Relaxed structures from a DFT study of gaseous PCl2(OEt); name: dichloro(ethoxy)phosphine

They can include metastable forms and fragments. An ion may have rearranged or come apart. Learned potentials proposed many of the starting structures.

The neutral form of PCl2(OEt) (2 C, 2 Cl, 5 H, 1 O and 1 P atoms, singlet), relaxed in ωB97X-D3(BJ):
11
pbc="F F F"
P 1.321 1.812 0.766
Cl 2.976 0.857 -0.033
Cl 0.748 2.858 -0.927
C -1.174 -1.195 0.24
C -0.111 -0.246 -0.265
O 0.248 0.64 0.816
H -0.799 -1.784 1.08
H -1.464 -1.879 -0.561
H -2.059 -0.646 0.566
H -0.474 0.361 -1.097
H 0.788 -0.778 -0.583

The cation of PCl2(OEt) (2 C, 2 Cl, 5 H, 1 O and 1 P atoms, charge +1, doublet), relaxed in ωB97X-D3(BJ):
11
pbc="F F F"
P 0.885 1.567 0.589
Cl 2.598 0.627 0.773
Cl 1.162 3.459 0.226
C -0.924 -1.084 0.401
C -0.26 -0.455 -0.797
O 0.02 0.995 -0.545
H -0.259 -1.104 1.27
H -1.17 -2.119 0.153
H -1.848 -0.565 0.657
H -0.903 -0.415 -1.673
H 0.698 -0.905 -1.054

The anion of PCl2(OEt) (2 C, 2 Cl, 5 H, 1 O and 1 P atoms, charge -1, doublet), relaxed in ωB97X-D3(BJ):
11
pbc="F F F"
P 1.379 1.847 0.532
Cl 2.854 0.307 1.628
Cl 0.339 2.996 -1.307
C -1.2 -1.074 0.017
C 0.055 -0.282 -0.291
O 0.142 0.801 0.631
H -1.165 -1.462 1.038
H -1.295 -1.917 -0.675
H -2.084 -0.438 -0.083
H 0.023 0.126 -1.306
H 0.95 -0.904 -0.182

The neutral form of PCl(OEt) (2 C, 1 Cl, 5 H, 1 O and 1 P atoms, doublet), relaxed in ωB97X-D3(BJ):
10
pbc="F F F"
P -0.677 -2.059 -0.786
Cl -0.667 -1.023 -2.573
C 0.944 0.439 0.505
C -0.561 0.413 0.33
O -1.073 -0.931 0.29
H 1.445 -0.014 -0.354
H 1.285 1.473 0.593
H 1.237 -0.103 1.407
H -0.863 0.924 -0.587
H -1.069 0.882 1.174

The cation of PCl(OEt) (2 C, 1 Cl, 5 H, 1 O and 1 P atoms, charge +1, singlet), relaxed in ωB97X-D3(BJ):
10
pbc="F F F"
P -1.067 -2.051 -0.863
Cl -0.668 -1.162 -2.568
C 0.987 0.502 0.532
C -0.502 0.424 0.324
O -0.903 -1.021 0.239
H 1.536 0.115 -0.329
H 1.251 1.555 0.655
H 1.288 -0.033 1.433
H -0.844 0.891 -0.598
H -1.08 0.781 1.174

The anion of PCl(OEt) (2 C, 1 Cl, 5 H, 1 O and 1 P atoms, charge -1, singlet), relaxed in ωB97X-D3(BJ):
10
pbc="F F F"
P 0.902 2.416 0.392
Cl 2.88 1.572 0.887
C -0.841 -1.021 -0.593
C -0.128 -0.033 0.317
O 0.277 1.085 -0.442
H -0.175 -1.345 -1.398
H -1.721 -0.556 -1.047
H -1.163 -1.904 -0.029
H 0.753 -0.505 0.774
H -0.783 0.293 1.137
